Relaxed structures from a DFT study of Si on Ag's site at the top of the slip by 1/6[11-2] on (111) in Ag (Fm-3m)

They can include metastable forms and reference structures, such as a clean host or a free molecule. Learned potentials proposed many of the starting structures, and made any amorphous part.

A guest at one site (Ag107Si), relaxed in r2SCAN with the slip held:
108
Lattice="8.7081 -5.0276 0 0 10.0552 0 0.7547 0.4357 21.4072" pbc="T T T"
Ag 5.801 -1.675 1.148
Ag 8.707 -1.677 1.147
Ag 1.454 0.84 1.143
Ag 4.355 0.839 1.148
Ag 7.254 0.837 1.147
Ag 2.904 3.352 1.148
Ag 8.709 3.352 1.147
Ag 1.45 5.861 1.148
Ag 4.352 5.864 1.147
Ag 7.258 5.867 1.147
Ag 2.902 8.379 1.147
Ag 5.809 3.354 1.154
Ag 8.711 -3.354 3.521
Ag 4.347 -0.835 3.528
Ag 7.251 -0.836 3.512
Ag 2.905 1.677 3.521
Ag 5.808 1.678 3.52
Ag 8.704 1.673 3.51
Ag 1.451 4.182 3.528
Ag 4.357 4.191 3.52
Ag 7.266 4.195 3.531
Ag 2.902 6.698 3.512
Ag 5.801 6.702 3.51
Ag 1.451 9.221 3.521
Ag 7.238 -2.507 5.869
Ag 2.893 0.011 5.903
Ag 5.795 0.006 5.896
Ag 8.7 -0.005 5.883
Ag 1.456 2.5 5.903
Ag 4.37 2.523 5.888
Ag 7.266 2.52 5.896
Ag 2.903 5.016 5.896
Ag 5.815 5.033 5.896
Ag 8.726 5.038 5.918
Ag 1.448 7.521 5.869
Ag 4.346 7.537 5.883
Ag 8.709 -1.682 8.229
Si 1.442 0.832 8.205
Ag 2.898 8.383 8.229
Ag 5.805 -1.674 8.258
Ag 4.31 0.837 8.276
Ag 7.256 0.847 8.259
Ag 2.88 3.315 8.276
Ag 5.808 3.353 8.268
Ag 8.735 3.386 8.274
Ag 1.453 5.865 8.258
Ag 4.361 5.86 8.259
Ag 7.3 5.871 8.274
Ag 2.187 -0.367 10.602
Ag 0.776 2.078 10.602
Ag 6.552 -2.92 10.698
Ag 5.115 -0.402 10.701
Ag 8.023 -0.421 10.684
Ag 3.695 2.133 10.736
Ag 6.564 2.102 10.703
Ag 2.21 4.631 10.701
Ag 5.103 4.634 10.703
Ag 7.978 4.606 10.737
Ag 0.748 7.134 10.698
Ag 3.647 7.158 10.684
Ag 8.025 -2.09 13.038
Ag 0.761 0.439 13.043
Ag 2.203 7.995 13.038
Ag 5.11 -2.079 13.067
Ag 3.649 0.428 13.053
Ag 6.565 0.429 13.068
Ag 2.196 2.946 13.053
Ag 8.011 2.944 13.081
Ag 5.114 2.953 13.088
Ag 0.754 5.465 13.067
Ag 3.654 5.471 13.068
Ag 6.555 5.466 13.081
Ag 8.015 -3.754 15.432
Ag 3.658 -1.241 15.43
Ag 6.566 -1.246 15.428
Ag 2.207 1.274 15.431
Ag 5.108 1.267 15.435
Ag 8.011 1.272 15.438
Ag 0.754 3.788 15.43
Ag 3.651 3.79 15.435
Ag 6.56 3.787 15.448
Ag 2.204 6.309 15.428
Ag 5.107 6.301 15.438
Ag 0.757 8.819 15.432
Ag 6.56 -2.918 17.808
Ag 2.207 -0.404 17.808
Ag 5.112 -0.405 17.804
Ag 8.011 -0.402 17.806
Ag 0.754 2.113 17.808
Ag 3.659 2.112 17.807
Ag 6.56 2.109 17.81
Ag 2.205 4.63 17.804
Ag 5.106 4.627 17.81
Ag 8.011 4.625 17.812
Ag 0.753 7.14 17.808
Ag 3.658 7.139 17.806
Ag 5.107 -2.081 20.181
Ag 8.01 -2.077 20.182
Ag 0.755 0.436 20.181
Ag 3.661 0.435 20.178
Ag 6.561 0.435 20.181
Ag 8.011 2.948 20.184
Ag 2.207 2.953 20.178
Ag 5.111 2.951 20.184
Ag 0.751 5.464 20.181
Ag 3.658 5.465 20.181
Ag 6.558 5.464 20.184
Ag 2.206 7.975 20.182

A guest at one site (Ag107Si), relaxed in r2SCAN with the slip held:
108
Lattice="8.7081 -5.0276 0 0 10.0552 0 0.7547 0.4357 21.4072" pbc="T T T"
Ag 5.806 -1.68 1.145
Ag 8.704 -1.675 1.143
Ag 4.355 0.84 1.149
Ag 2.905 3.351 1.149
Ag 5.804 3.351 1.15
Ag 8.712 3.353 1.145
Ag 1.448 5.868 1.145
Ag 7.26 5.868 1.145
Ag 2.902 8.376 1.143
Ag 1.459 0.842 1.154
Ag 7.249 0.842 1.156
Ag 4.354 5.857 1.156
Ag 8.715 -3.347 3.519
Ag 4.354 -0.854 3.504
Ag 7.248 -0.836 3.519
Ag 2.92 1.686 3.538
Ag 5.79 1.686 3.538
Ag 8.701 1.681 3.52
Ag 1.438 4.197 3.504
Ag 4.355 4.172 3.538
Ag 7.27 4.197 3.504
Ag 2.9 6.695 3.519
Ag 5.806 6.695 3.52
Ag 1.46 9.221 3.519
Ag 7.257 -2.514 5.884
Ag 2.917 0.024 5.884
Ag 5.791 0.025 5.884
Ag 8.708 0 5.885
Ag 1.48 2.514 5.884
Si 4.355 2.514 5.886
Ag 7.227 2.513 5.886
Ag 2.917 5.003 5.884
Ag 5.79 5.002 5.886
Ag 8.708 5.028 5.884
Ag 1.451 7.542 5.884
Ag 4.354 7.541 5.885
Ag 5.809 -1.667 8.248
Ag 4.353 0.855 8.232
Ag 2.917 3.343 8.232
Ag 5.785 3.34 8.236
Ag 1.461 5.864 8.248
Ag 8.716 -1.678 8.252
Ag 1.437 0.829 8.267
Ag 7.27 0.831 8.267
Ag 8.7 3.347 8.251
Ag 4.355 5.881 8.267
Ag 7.249 5.861 8.251
Ag 2.905 8.388 8.252
Ag 6.56 -2.913 10.691
Ag 2.205 -0.403 10.694
Ag 5.105 -0.395 10.68
Ag 8.014 -0.404 10.698
Ag 0.754 2.111 10.694
Ag 3.656 2.111 10.687
Ag 6.558 2.115 10.69
Ag 2.21 4.619 10.68
Ag 5.111 4.622 10.69
Ag 8.01 4.625 10.692
Ag 0.757 7.138 10.691
Ag 3.657 7.142 10.698
Ag 5.11 -2.075 13.061
Ag 8.012 -2.078 13.063
Ag 0.753 0.435 13.063
Ag 3.656 0.436 13.063
Ag 6.56 0.436 13.062
Ag 2.205 2.948 13.063
Ag 5.108 2.949 13.066
Ag 8.012 2.948 13.064
Ag 0.758 5.463 13.061
Ag 3.658 5.463 13.062
Ag 6.559 5.464 13.064
Ag 2.206 7.977 13.063
Ag 8.011 -3.752 15.436
Ag 3.656 -1.241 15.437
Ag 6.562 -1.241 15.435
Ag 2.204 1.273 15.438
Ag 5.109 1.271 15.438
Ag 8.014 1.273 15.435
Ag 0.753 3.787 15.437
Ag 3.655 3.789 15.438
Ag 6.561 3.788 15.436
Ag 2.206 6.304 15.435
Ag 5.109 6.304 15.435
Ag 0.756 8.813 15.436
Ag 6.561 -2.915 17.81
Ag 2.206 -0.404 17.812
Ag 5.109 -0.405 17.81
Ag 8.011 -0.405 17.811
Ag 0.752 2.112 17.812
Ag 3.656 2.111 17.81
Ag 6.563 2.111 17.808
Ag 2.204 4.627 17.81
Ag 5.109 4.628 17.808
Ag 8.013 4.626 17.81
Ag 0.756 7.14 17.81
Ag 3.655 7.14 17.811
Ag 5.109 -2.082 20.186
Ag 8.01 -2.079 20.185
Ag 0.757 0.437 20.187
Ag 3.659 0.435 20.183
Ag 6.559 0.434 20.183
Ag 2.206 2.952 20.183
Ag 5.11 2.95 20.179
Ag 8.012 2.95 20.184
Ag 0.751 5.465 20.186
Ag 3.656 5.463 20.183
Ag 6.561 5.464 20.184
Ag 2.205 7.976 20.185

A guest at one site (Ag107Si), relaxed in r2SCAN with the slip held:
108
Lattice="8.7081 -5.0276 0 0 10.0552 0 0.7547 0.4357 21.4072" pbc="T T T"
Ag 5.797 -1.673 1.149
Ag 8.695 -1.668 1.133
Ag 7.249 0.842 1.149
Ag 5.819 3.359 1.133
Ag 8.716 3.355 1.148
Ag 1.449 5.857 1.149
Ag 4.354 5.857 1.149
Ag 7.264 5.871 1.148
Ag 2.903 8.364 1.133
Ag 1.468 0.848 1.166
Ag 4.339 0.848 1.167
Ag 2.903 3.334 1.167
Ag 8.736 -3.352 3.513
Ag 4.34 -0.813 3.514
Ag 7.257 -0.838 3.514
Si 2.902 1.676 3.514
Ag 5.777 1.676 3.515
Ag 8.708 1.676 3.514
Ag 1.466 4.164 3.514
Ag 4.34 4.165 3.515
Ag 7.257 4.19 3.514
Ag 2.903 6.703 3.514
Ag 5.806 6.703 3.514
Ag 1.466 9.242 3.513
Ag 7.264 -2.519 5.878
Ag 2.902 0.018 5.861
Ag 5.819 -0.008 5.895
Ag 8.717 -0.002 5.878
Ag 1.466 2.504 5.861
Ag 4.337 2.504 5.863
Ag 7.249 2.509 5.88
Ag 2.903 5.043 5.895
Ag 5.797 5.024 5.88
Ag 8.695 5.02 5.895
Ag 1.451 7.55 5.878
Ag 4.357 7.55 5.878
Ag 8.715 -1.679 8.243
Ag 1.452 0.838 8.249
Ag 5.798 3.348 8.246
Ag 2.903 8.387 8.243
Ag 5.809 -1.678 8.254
Ag 4.352 0.838 8.251
Ag 7.261 0.838 8.256
Ag 8.705 3.349 8.254
Ag 2.901 3.35 8.251
Ag 1.451 5.87 8.254
Ag 4.356 5.869 8.256
Ag 7.253 5.864 8.254
Ag 6.56 -2.916 10.691
Ag 2.204 -0.403 10.691
Ag 5.11 -0.401 10.692
Ag 8.014 -0.404 10.689
Ag 0.753 2.11 10.691
Ag 3.656 2.111 10.695
Ag 6.56 2.111 10.692
Ag 2.208 4.626 10.692
Ag 5.109 4.625 10.692
Ag 8.011 4.625 10.692
Ag 0.755 7.139 10.691
Ag 3.657 7.143 10.689
Ag 5.111 -2.079 13.064
Ag 8.01 -2.079 13.066
Ag 0.753 0.435 13.068
Ag 3.658 0.433 13.067
Ag 6.563 0.435 13.064
Ag 5.109 2.95 13.065
Ag 8.013 2.948 13.065
Ag 2.204 2.951 13.067
Ag 0.755 5.466 13.064
Ag 3.658 5.466 13.064
Ag 6.559 5.465 13.065
Ag 2.204 7.976 13.066
Ag 8.009 -3.753 15.441
Ag 3.657 -1.243 15.439
Ag 6.56 -1.242 15.44
Ag 2.205 1.273 15.439
Ag 5.112 1.273 15.436
Ag 8.013 1.274 15.439
Ag 0.753 3.789 15.439
Ag 3.658 3.791 15.436
Ag 6.562 3.788 15.439
Ag 2.204 6.302 15.44
Ag 5.11 6.303 15.439
Ag 0.754 8.813 15.441
Ag 6.559 -2.917 17.814
Ag 2.208 -0.403 17.812
Ag 5.108 -0.403 17.813
Ag 8.008 -0.401 17.815
Ag 0.755 2.114 17.812
Ag 3.659 2.112 17.808
Ag 6.561 2.113 17.813
Ag 2.205 4.625 17.813
Ag 5.11 4.626 17.813
Ag 8.014 4.627 17.816
Ag 0.754 7.139 17.814
Ag 3.657 7.136 17.815
Ag 5.109 -2.082 20.182
Ag 8.008 -2.077 20.18
Ag 0.762 0.44 20.19
Ag 3.658 0.438 20.185
Ag 6.553 0.44 20.192
Ag 2.208 2.949 20.185
Ag 5.108 2.949 20.186
Ag 8.015 2.951 20.182
Ag 0.751 5.466 20.182
Ag 3.657 5.455 20.192
Ag 6.563 5.466 20.182
Ag 2.205 7.974 20.18

A guest at one site (Ag107Si), relaxed in r2SCAN with the slip held:
108
Lattice="8.7081 -5.0276 0 0 10.0552 0 0.7547 0.4357 21.4072" pbc="T T T"
Ag 5.805 -1.676 1.143
Ag 8.723 -1.701 1.143
Si 1.451 0.838 1.143
Ag 4.326 0.837 1.144
Ag 7.257 0.838 1.143
Ag 2.888 3.327 1.144
Ag 5.805 3.352 1.143
Ag 8.723 3.376 1.142
Ag 1.451 5.866 1.143
Ag 4.354 5.866 1.143
Ag 7.285 5.866 1.142
Ag 2.888 8.404 1.143
Ag 8.723 -3.361 3.491
Ag 4.367 -0.846 3.524
Ag 7.265 -0.84 3.508
Ag 2.886 1.666 3.491
Ag 5.798 1.671 3.509
Ag 8.708 1.685 3.508
Ag 1.451 4.205 3.524
Ag 4.346 4.186 3.509
Ag 7.243 4.182 3.524
Ag 2.905 6.712 3.508
Ag 5.813 6.699 3.508
Ag 1.451 9.235 3.491
Ag 7.264 -2.518 5.872
Ag 2.9 0.001 5.88
Ag 5.809 -0.001 5.884
Ag 8.707 0.004 5.882
Ag 1.451 2.512 5.88
Ag 4.347 2.51 5.874
Ag 7.254 2.511 5.883
Ag 2.904 5.031 5.884
Ag 5.802 5.026 5.883
Ag 8.709 5.028 5.878
Ag 1.452 7.55 5.872
Ag 4.357 7.539 5.882
Ag 5.808 -1.677 8.248
Ag 1.452 5.869 8.248
Ag 8.709 -1.674 8.253
Ag 1.45 0.837 8.257
Ag 4.354 0.836 8.251
Ag 7.258 0.838 8.251
Ag 2.901 3.353 8.251
Ag 5.803 3.35 8.251
Ag 8.707 3.352 8.251
Ag 4.355 5.866 8.251
Ag 7.256 5.864 8.251
Ag 2.905 8.379 8.253
Ag 6.558 -2.917 10.693
Ag 2.207 -0.405 10.697
Ag 5.112 -0.403 10.692
Ag 8.011 -0.4 10.694
Ag 0.753 2.114 10.697
Ag 3.658 2.112 10.693
Ag 6.561 2.11 10.693
Ag 2.207 4.628 10.692
Ag 5.108 4.627 10.693
Ag 8.009 4.624 10.696
Ag 0.753 7.138 10.693
Ag 3.659 7.138 10.694
Ag 5.108 -2.08 13.069
Ag 8.009 -2.077 13.069
Ag 0.754 0.435 13.069
Ag 3.661 0.435 13.066
Ag 6.562 0.436 13.068
Ag 8.011 2.947 13.07
Ag 2.207 2.953 13.066
Ag 5.11 2.95 13.068
Ag 0.753 5.464 13.069
Ag 3.659 5.464 13.068
Ag 6.558 5.464 13.07
Ag 2.206 7.975 13.069
Ag 8.011 -3.752 15.441
Ag 3.657 -1.241 15.442
Ag 6.557 -1.239 15.444
Ag 2.207 1.274 15.437
Ag 5.11 1.275 15.442
Ag 8.011 1.273 15.443
Ag 0.753 3.788 15.442
Ag 3.659 3.788 15.442
Ag 6.563 3.789 15.444
Ag 2.206 6.298 15.444
Ag 5.108 6.301 15.443
Ag 0.756 8.814 15.441
Ag 6.556 -2.915 17.81
Ag 2.207 -0.4 17.814
Ag 5.101 -0.398 17.821
Ag 8.008 -0.4 17.811
Ag 0.757 2.111 17.814
Ag 3.656 2.111 17.816
Ag 6.564 2.113 17.811
Ag 2.206 4.617 17.821
Ag 5.112 4.628 17.811
Ag 8.018 4.629 17.82
Ag 0.754 7.136 17.81
Ag 3.658 7.135 17.811
Ag 5.1 -2.076 20.186
Ag 7.998 -2.07 20.17
Ag 0.772 0.445 20.203
Ag 3.642 0.445 20.203
Ag 6.553 0.44 20.186
Ag 2.207 2.932 20.203
Ag 5.122 2.957 20.17
Ag 8.02 2.953 20.185
Ag 0.752 5.455 20.186
Ag 3.658 5.455 20.186
Ag 6.567 5.469 20.185
Ag 2.206 7.962 20.17

A guest at one site (Ag107Si), relaxed in r2SCAN with the slip held:
108
Lattice="8.7081 -5.0276 0 0 10.0552 0 0.7547 0.4357 21.4072" pbc="T T T"
Ag 5.814 -1.678 1.137
Ag 1.435 0.828 1.12
Ag 4.347 0.833 1.138
Ag 7.256 0.847 1.137
Ag 2.895 3.348 1.138
Ag 8.707 3.37 1.119
Ag 1.454 5.874 1.137
Ag 4.361 5.861 1.137
Ag 7.272 5.856 1.119
Ag 8.708 -1.66 1.153
Ag 5.792 3.344 1.153
Ag 2.916 8.372 1.153
Ag 8.708 -3.354 3.509
Ag 4.358 -0.839 3.513
Ag 7.256 -0.834 3.512
Ag 2.896 1.672 3.504
Ag 5.803 1.673 3.512
Ag 8.708 1.684 3.501
Ag 1.452 4.193 3.513
Ag 4.351 4.188 3.512
Ag 7.258 4.19 3.507
Ag 2.906 6.701 3.512
Ag 5.813 6.699 3.501
Ag 1.449 9.218 3.509
Ag 7.257 -2.513 5.881
Ag 2.903 -0.002 5.881
Ag 5.806 0 5.88
Ag 8.708 0.004 5.878
Ag 1.45 2.515 5.881
Ag 4.352 2.512 5.878
Ag 7.256 2.514 5.881
Ag 2.904 5.028 5.88
Ag 5.805 5.027 5.881
Ag 8.707 5.027 5.885
Ag 1.453 7.541 5.881
Ag 4.357 7.54 5.878
Ag 5.806 -1.674 8.254
Ag 8.708 -1.673 8.253
Ag 1.453 0.839 8.254
Ag 4.356 0.837 8.254
Ag 7.255 0.837 8.255
Ag 8.708 3.349 8.257
Ag 2.903 3.354 8.254
Ag 5.804 3.351 8.256
Ag 1.454 5.865 8.254
Ag 4.352 5.864 8.255
Ag 7.254 5.867 8.257
Ag 2.905 8.378 8.253
Ag 6.558 -2.914 10.698
Ag 2.209 -0.403 10.695
Ag 5.111 -0.401 10.697
Ag 8.009 -0.401 10.698
Ag 0.755 2.114 10.695
Ag 3.659 2.112 10.696
Ag 6.56 2.109 10.698
Ag 2.208 4.627 10.697
Ag 5.106 4.626 10.698
Ag 8.01 4.624 10.698
Ag 0.755 7.137 10.698
Ag 3.657 7.137 10.698
Ag 5.106 -2.076 13.074
Ag 8.01 -2.078 13.071
Ag 0.756 0.436 13.066
Ag 3.658 0.437 13.071
Ag 6.559 0.435 13.072
Ag 2.207 2.95 13.071
Ag 8.013 2.948 13.071
Ag 5.111 2.951 13.074
Ag 0.755 5.46 13.074
Ag 3.656 5.463 13.072
Ag 6.56 5.465 13.071
Ag 2.206 7.976 13.071
Ag 8.014 -3.755 15.443
Ag 6.557 -1.238 15.44
Ag 2.205 1.273 15.444
Ag 5.112 1.275 15.44
Ag 8.01 1.27 15.438
Ag 3.66 3.79 15.44
Ag 6.567 3.792 15.448
Ag 2.206 6.297 15.44
Ag 5.105 6.302 15.438
Ag 0.755 8.817 15.443
Ag 3.65 -1.236 15.45
Ag 0.755 3.779 15.45
Ag 6.547 -2.908 17.799
Ag 2.191 -0.393 17.832
Ag 5.101 -0.398 17.815
Ag 8.009 -0.411 17.815
Ag 0.755 2.094 17.832
Ag 3.671 2.119 17.799
Ag 6.568 2.115 17.814
Ag 2.206 4.617 17.815
Ag 5.116 4.631 17.814
Ag 8.028 4.635 17.832
Ag 0.755 7.124 17.799
Ag 3.649 7.142 17.815
Ag 5.109 -2.078 20.18
Ag 8.026 -2.103 20.18
Si 0.755 0.436 20.18
Ag 3.629 0.436 20.18
Ag 6.56 0.436 20.18
Ag 2.192 2.925 20.18
Ag 5.109 2.95 20.18
Ag 8.026 2.974 20.179
Ag 0.755 5.463 20.18
Ag 3.657 5.463 20.18
Ag 6.588 5.463 20.179
Ag 2.191 8.002 20.18
